Relaxed structures from a DFT study of a C vacancy near the interface of SiO2 on 4H-SiC(11-20)

They can include metastable forms and reference structures, such as a clean host or a free molecule. Learned potentials proposed many of the starting structures, and made any amorphous part.

A periodic cell (C79H4O57Si106, charge -1, net moment 1 μB), relaxed in HSE06:
246
Lattice="10.6618 0 0 0 10.0772 0 0.455 0.5969 26.1351" pbc="T T T"
Si 2.807 0.139 0.644
C 2.835 2.064 0.602
C 8.114 2.105 0.55
C 6.424 9.509 0.626
Si 8.127 0.198 0.74
Si 4.581 5.177 0.747
C 4.556 7.065 0.669
Si 6.351 7.61 0.685
Si 1.033 2.626 0.793
Si 6.34 2.716 0.795
C 0.945 4.522 0.807
C 6.346 4.586 0.848
Si 9.932 5.341 0.82
C 10.056 7.21 0.762
C 1.084 9.502 0.77
Si 1.18 7.659 0.927
Si 5.457 0.136 2.18
Si 0.136 0.158 2.25
Si 3.706 2.656 2.206
Si 9.03 2.718 2.165
C 7.28 7.097 2.24
C 3.682 9.605 2.21
C 9.024 9.647 2.25
C 0.129 2.044 2.28
C 5.47 2.025 2.275
C 3.694 4.541 2.26
C 9.038 4.61 2.295
Si 1.922 5.151 2.319
Si 7.26 5.214 2.338
Si 3.728 7.701 2.27
Si 9.057 7.761 2.261
C 1.992 7.023 2.408
C 8.142 2.078 3.736
C 6.366 9.606 3.737
Si 2.809 0.156 3.768
Si 8.137 0.184 3.782
C 2.802 2.048 3.751
Si 1.021 2.67 3.817
Si 6.36 2.671 3.802
C 1.028 4.553 3.842
C 6.359 4.562 3.832
Si 4.588 5.189 3.804
Si 9.923 5.204 3.834
C 4.622 7.089 3.789
C 9.928 7.105 3.805
Si 6.39 7.721 3.787
C 1.037 9.598 3.785
Si 1.048 7.709 3.871
Si 0.144 0.156 5.337
Si 5.472 0.156 5.3
C 0.137 2.048 5.339
C 5.47 2.049 5.324
Si 3.692 2.673 5.307
Si 9.027 2.684 5.312
C 3.698 4.563 5.329
C 9.031 4.572 5.349
C 7.268 7.095 5.323
Si 3.71 7.714 5.332
Si 9.041 7.724 5.346
C 3.697 9.603 5.302
C 9.024 9.615 5.315
Si 1.926 5.197 5.369
Si 7.255 5.199 5.356
C 1.933 7.092 5.402
C 2.801 2.051 6.836
C 8.132 2.057 6.844
C 6.359 9.605 6.837
Si 2.804 0.157 6.853
Si 8.136 0.162 6.858
Si 1.026 2.682 6.881
Si 6.357 2.678 6.867
C 1.04 4.573 6.889
C 6.364 4.567 6.875
Si 4.588 5.198 6.87
Si 9.929 5.204 6.884
C 4.593 7.092 6.851
C 9.935 7.098 6.875
Si 6.372 7.716 6.862
C 1.03 9.605 6.872
Si 1.046 7.718 6.962
C 5.462 2.052 8.391
C 10.791 2.056 8.403
Si 3.685 2.678 8.38
Si 9.024 2.685 8.393
C 3.698 4.561 8.39
C 9.037 4.571 8.4
Si 1.925 5.216 8.441
Si 7.267 5.201 8.404
C 7.283 7.095 8.379
Si 3.694 7.709 8.401
Si 9.059 7.72 8.417
C 3.688 9.601 8.38
C 9.022 9.609 8.388
Si 5.46 10.235 8.382
Si 10.799 10.24 8.413
C 1.923 7.104 8.536
C 2.79 2.048 9.893
C 8.122 2.058 9.919
Si 6.35 2.673 9.936
C 1.037 4.557 9.936
C 6.379 4.559 9.926
Si 4.609 5.184 9.918
Si 9.939 5.214 9.934
C 4.645 7.069 9.86
Si 6.38 7.717 9.903
C 6.348 9.605 9.909
Si 2.782 10.235 9.919
Si 8.121 10.242 9.919
Si 1.018 2.688 9.95
C 9.938 7.098 9.953
C 1.007 9.653 9.95
Si 1.067 7.759 10.254
Si 3.651 7.635 11.336
Si 3.679 2.659 11.418
C 3.743 4.509 11.441
C 9.031 4.581 11.449
Si 2.003 5.238 11.44
C 7.265 7.101 11.43
C 3.665 9.582 11.439
C 8.996 9.625 11.45
Si 5.429 10.227 11.443
C 5.454 2.04 11.468
C 10.756 2.105 11.5
Si 8.995 2.702 11.456
Si 7.259 5.206 11.456
Si 9.024 7.731 11.454
Si 10.765 10.298 11.469
C 4.635 7.016 12.841
Si 0.94 7.829 12.778
C 2.723 2.036 12.887
Si 9.948 5.25 12.948
Si 6.359 7.735 12.924
C 8.079 2.052 12.991
Si 1.009 2.741 13.037
Si 6.324 2.683 13.02
C 1.077 4.633 13.011
C 6.381 4.566 13.009
Si 4.6 5.147 12.976
C 9.875 7.122 13.009
C 6.294 9.623 12.973
C 0.954 9.691 13.013
Si 2.739 10.233 12.953
Si 8.068 10.232 12.974
C 2.029 7.235 14.345
Si 3.824 7.688 14.302
Si 3.55 2.603 14.403
Si 8.97 2.753 14.431
C 3.694 9.528 14.432
C 5.337 2.046 14.541
C 9.031 4.63 14.464
Si 7.275 5.311 14.481
Si 1.968 5.36 14.513
C 7.223 7.17 14.491
Si 8.981 7.722 14.521
C 8.957 9.579 14.465
Si 5.417 10.223 14.544
Si 10.666 10.251 14.505
C 10.712 2.068 14.588
C 3.706 4.508 14.558
H 8.453 9.959 15.359
H 2.865 2.092 15.607
O 4.696 7.269 15.67
O 3.022 9.464 15.727
O 5.46 2.699 15.836
O 6.412 5.016 15.841
O 0.963 5.13 15.779
O 9.664 6.953 15.85
Si 1.742 8.404 15.842
O 0.531 9.476 15.847
O 6.145 9.468 15.816
Si 10.017 5.354 15.88
Si 6.228 7.821 15.934
O 8.454 2.379 15.965
O 0.336 2.487 15.971
Si 4.968 4.286 15.95
Si 9.691 2.863 16.92
O 9.621 4.478 17.2
O 1.672 7.602 17.247
O 4.355 4.587 17.408
O 6.855 7.497 17.41
O 9.691 2.137 18.331
Si 1.711 7.772 18.847
Si 7.113 8.116 18.89
Si 4.548 4.264 18.963
O 8.565 8.846 18.965
O 3.277 8.04 19.173
O 5.824 9.065 19.154
O 3.996 2.804 19.29
O 0.585 8.864 19.276
O 6.107 4.304 19.359
O 3.668 10.429 19.613
O 1.399 6.45 19.747
Si 4.364 9.021 19.835
Si 9.319 2.123 19.891
O 3.743 5.31 19.87
Si 9.815 9.19 19.958
O 7.146 7.071 20.118
O 7.772 2.463 20.154
Si 3.299 1.744 20.253
O 1.713 2.003 20.276
O 9.686 0.652 20.388
Si 6.871 3.697 20.648
Si 2.452 5.711 20.741
O 10.16 3.188 20.761
Si 0.989 2.995 21.321
O 7.713 4.883 21.329
O 1.727 4.425 21.378
O 9.738 8.435 21.382
O 4.542 8.654 21.399
Si 7.149 6.37 21.572
O 3.743 1.768 21.803
O 5.82 3.235 21.762
O 2.992 6.619 21.975
O 5.637 6.388 22.164
Si 4.372 7.377 22.373
Si 5.013 2.204 22.68
O 8.098 7.036 22.695
O 1.034 2.331 22.806
Si 8.998 8.37 22.81
O 5.919 0.931 23.02
O 8.012 9.598 23.144
O 4.354 7.883 23.905
Si 7.21 0.666 23.954
O 8.094 2.025 23.97
O 4.531 2.9 24.044
O 10.129 8.279 23.975
O 10.053 3.768 24.085
Si 0.874 3.142 24.192
O 2.236 4.028 24.375
O 7.61 4.554 24.473
Si 8.661 3.299 24.791
Si 3.651 3.656 25.149
Si 3.956 8.333 25.396
Si 10.308 8.963 25.426
O 6.496 10.46 25.407
Si 7.781 5.779 25.548
O 7.457 7.396 25.493
O 3.873 9.97 25.503
O 4.337 5.077 25.56
O 0.969 9.941 25.562
O 9.154 10.096 25.552
O 0.781 2.447 25.654
O 9.389 5.633 25.72
O 2.473 7.729 25.741
H 6.027 2.883 25.759
H 1.924 5.519 26.073

A periodic cell (C79H4O57Si106, charge -2), relaxed in HSE06:
246
Lattice="10.6618 0 0 0 10.0772 0 0.455 0.5969 26.1351" pbc="T T T"
Si 2.81 0.126 0.648
C 2.837 2.052 0.601
C 8.115 2.094 0.55
C 6.426 9.499 0.629
Si 8.13 0.186 0.746
C 4.56 7.054 0.668
Si 6.355 7.599 0.689
Si 1.034 2.612 0.796
Si 6.341 2.705 0.799
C 0.946 4.508 0.803
C 6.348 4.575 0.847
Si 4.583 5.166 0.75
Si 9.934 5.328 0.823
C 10.059 7.198 0.759
C 1.087 9.489 0.77
Si 1.183 7.646 0.924
Si 5.461 0.123 2.187
Si 3.708 2.643 2.21
Si 9.033 2.704 2.171
C 7.285 7.085 2.237
C 3.686 9.592 2.209
Si 0.141 0.143 2.256
C 0.131 2.028 2.277
C 5.472 2.012 2.274
C 3.696 4.527 2.257
C 9.04 4.596 2.293
Si 1.923 5.137 2.319
Si 7.263 5.202 2.341
Si 3.732 7.688 2.273
Si 9.062 7.747 2.267
C 9.028 9.634 2.251
C 1.997 7.008 2.398
C 2.804 2.034 3.748
C 8.144 2.062 3.735
C 6.372 9.593 3.738
Si 2.814 0.141 3.775
Si 8.143 0.168 3.791
Si 1.023 2.653 3.82
Si 6.362 2.658 3.807
C 1.03 4.535 3.833
C 6.362 4.549 3.829
Si 4.591 5.177 3.806
Si 9.926 5.189 3.837
C 4.63 7.076 3.782
C 9.934 7.09 3.804
Si 6.398 7.708 3.792
C 1.042 9.582 3.785
Si 1.056 7.692 3.869
Si 5.478 0.143 5.309
C 0.138 2.025 5.333
C 5.473 2.037 5.323
Si 3.694 2.66 5.311
Si 9.03 2.667 5.318
C 3.7 4.549 5.323
C 9.032 4.555 5.345
C 7.28 7.082 5.319
Si 3.717 7.699 5.332
C 3.704 9.59 5.301
C 9.031 9.597 5.318
Si 0.152 0.133 5.351
Si 1.926 5.179 5.367
Si 7.259 5.187 5.36
C 1.941 7.073 5.383
Si 9.053 7.706 5.359
C 2.802 2.037 6.831
C 8.133 2.039 6.842
C 4.617 7.085 6.837
C 6.37 9.597 6.84
Si 1.022 2.652 6.884
Si 6.36 2.669 6.87
C 1.032 4.539 6.87
C 6.363 4.559 6.87
Si 4.589 5.193 6.869
Si 9.93 5.187 6.888
C 9.949 7.079 6.879
Si 6.39 7.708 6.867
C 1.041 9.576 6.877
Si 2.808 10.218 6.861
Si 8.15 10.22 6.873
Si 1.069 7.685 6.969
C 10.784 2.001 8.392
C 5.462 2.05 8.389
Si 3.685 2.677 8.378
Si 9.028 2.667 8.393
C 3.699 4.555 8.382
C 9.024 4.553 8.391
Si 1.917 5.194 8.418
Si 7.264 5.204 8.404
C 7.308 7.094 8.381
Si 3.694 7.695 8.386
C 3.694 9.595 8.381
C 9.036 9.588 8.401
Si 5.463 10.232 8.387
C 1.956 7.056 8.479
Si 9.105 7.696 8.457
Si 0.164 10.177 8.454
C 4.665 7.1 9.847
C 2.784 2.058 9.88
C 8.116 2.062 9.919
Si 0.997 2.648 9.929
Si 6.347 2.697 9.93
C 0.987 4.479 9.875
C 6.36 4.579 9.922
Si 4.585 5.221 9.913
Si 9.923 5.209 9.927
Si 6.392 7.73 9.898
C 6.357 9.624 9.913
Si 2.779 10.244 9.924
Si 8.132 10.242 9.924
C 9.985 7.073 9.992
C 1.043 9.599 9.998
Si 1.347 7.558 10.474
Si 1.854 5.25 11.35
Si 3.631 7.796 11.263
Si 3.648 2.71 11.401
C 3.664 4.581 11.418
C 7.264 7.122 11.435
C 3.706 9.688 11.445
Si 5.442 10.292 11.441
C 5.441 2.103 11.463
C 10.743 2.098 11.499
Si 8.988 2.709 11.457
C 9.009 4.585 11.452
Si 7.243 5.229 11.45
Si 9.047 7.732 11.454
C 8.999 9.63 11.459
Si 10.778 10.279 11.472
C 4.567 7.075 12.805
C 2.701 2.079 12.879
Si 4.543 5.203 12.945
Si 6.32 7.769 12.902
Si 0.944 7.852 12.861
C 8.057 2.075 12.993
Si 6.303 2.727 13.014
Si 0.981 2.768 13.028
C 6.335 4.611 13.001
C 1.037 4.659 12.999
Si 9.915 5.276 12.952
C 9.855 7.146 13.044
C 6.287 9.661 12.972
Si 8.065 10.25 12.975
Si 2.729 10.276 12.95
C 0.947 9.724 13.05
Si 3.789 7.725 14.295
Si 3.527 2.643 14.388
Si 8.943 2.778 14.431
C 2.008 7.264 14.41
C 3.676 9.566 14.434
C 5.314 2.083 14.533
C 3.673 4.548 14.548
C 8.984 4.656 14.467
Si 7.232 5.35 14.471
Si 1.931 5.39 14.508
C 7.179 7.207 14.483
Si 8.946 7.75 14.525
C 8.943 9.606 14.479
Si 5.401 10.259 14.535
Si 10.654 10.282 14.523
C 10.687 2.1 14.592
H 8.43 9.994 15.365
H 2.847 2.135 15.597
O 4.667 7.307 15.667
O 3.001 9.52 15.731
O 5.435 2.74 15.829
O 6.375 5.06 15.842
O 0.913 5.153 15.767
O 6.121 9.508 15.819
Si 4.935 4.325 15.933
Si 9.968 5.382 15.877
O 9.605 6.978 15.873
Si 6.197 7.86 15.922
Si 1.731 8.446 15.863
O 0.511 9.512 15.879
O 8.434 2.4 15.974
O 0.318 2.522 15.977
Si 9.672 2.892 16.917
O 9.589 4.504 17.208
O 1.667 7.648 17.278
O 4.325 4.609 17.404
O 6.822 7.538 17.408
O 9.69 2.162 18.332
Si 4.529 4.265 18.949
Si 1.704 7.794 18.87
Si 7.097 8.148 18.883
O 8.555 8.87 18.968
O 3.277 8.027 19.211
O 5.813 9.101 19.174
O 4.026 2.781 19.268
O 0.586 8.893 19.308
O 6.084 4.335 19.361
O 3.616 10.421 19.633
O 1.377 6.471 19.765
Si 9.306 2.143 19.885
O 3.696 5.271 19.878
Si 4.353 9.032 19.853
Si 9.803 9.211 19.963
O 7.756 2.483 20.136
O 7.134 7.097 20.11
Si 3.295 1.76 20.245
O 1.716 2.061 20.265
O 9.669 0.674 20.394
Si 6.859 3.716 20.636
O 10.142 3.2 20.771
Si 2.427 5.722 20.753
Si 0.972 3.017 21.329
O 7.711 4.901 21.308
O 1.681 4.46 21.416
O 9.723 8.452 21.384
O 4.545 8.671 21.418
Si 7.143 6.385 21.556
O 3.746 1.788 21.793
O 5.826 3.249 21.765
O 2.99 6.632 21.975
O 5.631 6.39 22.148
Si 4.372 7.383 22.376
Si 5.016 2.215 22.677
O 8.09 7.04 22.688
O 1.03 2.328 22.801
Si 8.989 8.373 22.814
O 5.919 0.939 23.017
O 7.999 9.596 23.149
O 4.364 7.874 23.91
Si 7.205 0.668 23.959
O 8.097 2.022 23.968
O 4.533 2.9 24.042
O 10.123 8.276 23.974
O 10.055 3.759 24.086
Si 0.876 3.133 24.194
O 2.24 4.017 24.372
O 7.614 4.547 24.471
Si 8.663 3.292 24.798
Si 3.652 3.647 25.155
Si 3.96 8.323 25.401
Si 10.307 8.953 25.431
O 6.495 10.457 25.41
O 7.46 7.386 25.49
O 3.876 9.96 25.502
O 4.338 5.069 25.558
Si 7.783 5.769 25.552
O 0.969 9.93 25.561
O 9.155 10.088 25.552
O 0.784 2.434 25.651
O 9.391 5.622 25.718
O 2.475 7.72 25.732
H 6.03 2.879 25.758
H 1.924 5.505 26.068

A periodic cell (C79H4O57Si106, charge -2), relaxed in HSE06:
246
Lattice="10.6618 0 0 0 10.0772 0 0.455 0.5969 26.1351" pbc="T T T"
C 8.09 2.123 0.546
Si 2.786 0.157 0.643
C 2.811 2.083 0.599
C 6.401 9.526 0.627
Si 8.102 0.216 0.74
C 4.532 7.083 0.673
Si 6.326 7.627 0.688
Si 1.008 2.644 0.786
Si 6.315 2.733 0.794
C 0.919 4.54 0.8
C 6.32 4.603 0.845
Si 4.555 5.195 0.75
Si 9.906 5.36 0.818
C 10.034 7.23 0.759
C 1.063 9.522 0.766
Si 1.159 7.678 0.918
Si 0.112 0.178 2.244
Si 5.432 0.154 2.18
Si 3.68 2.674 2.208
Si 9.004 2.737 2.163
C 7.253 7.115 2.237
C 3.657 9.623 2.207
C 9 9.666 2.242
C 5.444 2.043 2.271
C 0.103 2.063 2.271
C 3.667 4.559 2.26
C 9.011 4.628 2.289
Si 1.894 5.169 2.318
Si 7.233 5.232 2.339
Si 3.702 7.72 2.274
Si 9.03 7.779 2.257
C 1.966 7.04 2.396
C 2.775 2.067 3.749
C 8.114 2.096 3.727
C 6.339 9.624 3.731
Si 2.783 0.175 3.768
Si 8.11 0.203 3.776
Si 0.994 2.689 3.814
Si 6.332 2.689 3.803
C 1 4.572 3.837
C 6.33 4.58 3.829
Si 4.559 5.208 3.811
Si 9.894 5.222 3.832
C 4.592 7.108 3.792
C 9.897 7.123 3.792
Si 6.36 7.74 3.788
C 1.011 9.617 3.77
Si 1.018 7.728 3.857
Si 0.117 0.176 5.323
Si 5.443 0.175 5.301
C 0.111 2.069 5.33
C 5.442 2.068 5.32
Si 3.664 2.693 5.314
Si 8.999 2.702 5.309
C 3.667 4.584 5.332
C 8.999 4.589 5.34
C 7.231 7.113 5.319
Si 3.673 7.733 5.341
Si 9.004 7.742 5.333
C 3.67 9.622 5.298
C 8.996 9.634 5.298
Si 1.894 5.217 5.372
Si 7.223 5.216 5.36
C 1.898 7.111 5.377
Si 8.107 0.181 6.847
C 2.777 2.073 6.84
C 8.103 2.074 6.832
C 9.889 7.114 6.849
C 1.006 9.625 6.843
C 6.331 9.624 6.827
Si 2.781 0.176 6.857
Si 1 2.707 6.881
Si 6.329 2.695 6.871
C 1.008 4.594 6.89
C 6.329 4.583 6.872
Si 4.554 5.218 6.885
Si 9.892 5.22 6.882
C 4.549 7.112 6.865
Si 1.005 7.736 6.929
Si 6.321 7.736 6.861
Si 10.773 0.202 8.378
C 5.444 2.07 8.395
C 10.766 2.09 8.391
Si 3.666 2.7 8.397
Si 8.997 2.701 8.388
C 3.671 4.587 8.407
C 8.995 4.584 8.388
Si 7.222 5.221 8.412
C 7.198 7.112 8.375
Si 3.656 7.731 8.435
Si 8.98 7.734 8.381
C 3.674 9.622 8.377
C 9 9.625 8.356
Si 5.447 10.25 8.39
Si 1.894 5.226 8.459
C 1.887 7.118 8.47
C 2.781 2.072 9.907
C 8.112 2.056 9.909
Si 6.342 2.696 9.945
C 6.341 4.584 9.936
Si 9.909 5.216 9.923
C 9.855 7.096 9.856
Si 6.324 7.724 9.943
C 6.35 9.616 9.904
C 0.996 9.689 9.869
Si 8.126 10.236 9.91
Si 2.785 10.256 9.927
Si 1.004 2.699 9.966
C 1.013 4.576 9.966
Si 4.553 5.218 9.968
C 4.529 7.108 9.957
Si 0.942 7.797 10.038
Si 3.669 2.68 11.449
C 9.033 4.547 11.436
C 7.288 7.092 11.422
Si 9.072 7.697 11.437
C 9.025 9.597 11.418
C 3.738 9.664 11.43
Si 10.809 10.241 11.45
Si 5.47 10.266 11.447
C 5.464 2.076 11.477
C 10.771 2.061 11.502
Si 9.011 2.671 11.45
C 3.688 4.555 11.484
Si 7.268 5.199 11.465
Si 1.879 5.22 11.585
Si 3.659 7.774 11.566
Si 1.395 7.544 12.4
C 2.753 2.001 12.915
Si 9.982 5.189 12.945
C 4.741 7.013 12.921
C 10.042 7.041 12.891
Si 6.433 7.716 12.949
C 1.067 9.536 12.898
C 8.099 2.01 12.974
Si 6.354 2.67 13.03
C 6.406 4.547 13.015
Si 4.625 5.151 13.002
C 6.334 9.612 12.968
Si 2.791 10.193 12.962
Si 8.114 10.189 12.953
Si 1.024 2.65 13.072
C 1.066 4.494 13.106
Si 3.595 2.565 14.419
Si 9.011 2.667 14.413
Si 3.912 7.624 14.404
Si 9.143 7.633 14.421
C 9.04 9.484 14.387
Si 10.759 10.095 14.399
C 9.069 4.551 14.461
Si 7.332 5.272 14.48
C 2.165 7.118 14.471
C 7.355 7.129 14.476
C 3.752 9.477 14.464
C 10.735 1.924 14.57
C 5.384 2.012 14.556
C 3.76 4.458 14.574
Si 2.017 5.294 14.577
Si 5.473 10.191 14.556
H 8.588 9.845 15.316
H 2.916 2.058 15.629
O 4.853 7.254 15.744
O 1.018 4.998 15.842
O 6.469 4.983 15.845
O 9.776 6.866 15.789
Si 1.803 8.309 15.836
O 0.579 9.367 15.78
O 3.068 9.416 15.761
O 6.27 9.454 15.804
O 8.47 2.293 15.942
O 5.51 2.666 15.854
Si 5.024 4.256 15.947
Si 10.075 5.259 15.869
Si 6.384 7.809 15.927
O 0.351 2.334 15.965
Si 9.711 2.76 16.893
O 9.646 4.376 17.185
O 1.674 7.599 17.302
O 4.41 4.575 17.408
O 7.005 7.499 17.417
O 9.68 2.053 18.324
Si 1.725 7.796 18.88
Si 7.179 8.121 18.896
Si 4.577 4.286 18.963
O 8.603 8.898 19.011
O 5.859 9.031 19.148
O 3.289 8.063 19.219
O 4.011 2.838 19.321
O 0.625 8.909 19.334
O 6.131 4.324 19.387
O 3.756 10.456 19.625
O 1.407 6.481 19.795
Si 4.407 9.025 19.842
Si 9.339 2.128 19.884
O 3.768 5.348 19.853
Si 9.851 9.229 20
O 7.211 7.078 20.133
O 7.796 2.472 20.174
Si 3.327 1.754 20.258
O 1.735 1.986 20.275
O 9.719 0.685 20.462
O 10.198 3.226 20.701
Si 6.893 3.704 20.666
Si 2.482 5.726 20.743
Si 1.01 3.004 21.295
O 1.777 4.419 21.366
O 7.739 4.883 21.357
O 9.756 8.45 21.409
O 4.585 8.665 21.412
Si 7.18 6.375 21.581
O 3.741 1.789 21.818
O 5.839 3.242 21.779
O 3.027 6.618 21.989
O 5.667 6.399 22.172
Si 4.401 7.387 22.38
Si 5.013 2.221 22.691
O 8.118 7.038 22.718
O 1.011 2.356 22.789
Si 8.999 8.382 22.823
O 5.909 0.941 23.028
O 8 9.603 23.151
O 4.365 7.896 23.912
Si 7.203 0.675 23.958
O 8.083 2.038 23.969
O 4.525 2.921 24.05
O 10.125 8.295 23.988
O 10.032 3.787 24.08
Si 0.855 3.161 24.179
O 2.221 4.042 24.365
O 7.588 4.568 24.473
Si 8.642 3.316 24.791
Si 3.632 3.674 25.148
Si 3.941 8.351 25.396
Si 10.288 8.985 25.434
O 6.477 10.476 25.407
Si 7.755 5.796 25.547
O 7.431 7.414 25.492
O 3.854 9.988 25.501
O 9.13 10.116 25.55
O 0.761 2.466 25.641
O 4.311 5.098 25.56
O 0.947 9.964 25.559
O 9.364 5.654 25.714
O 2.453 7.752 25.728
H 6.006 2.901 25.756
H 1.899 5.539 26.067
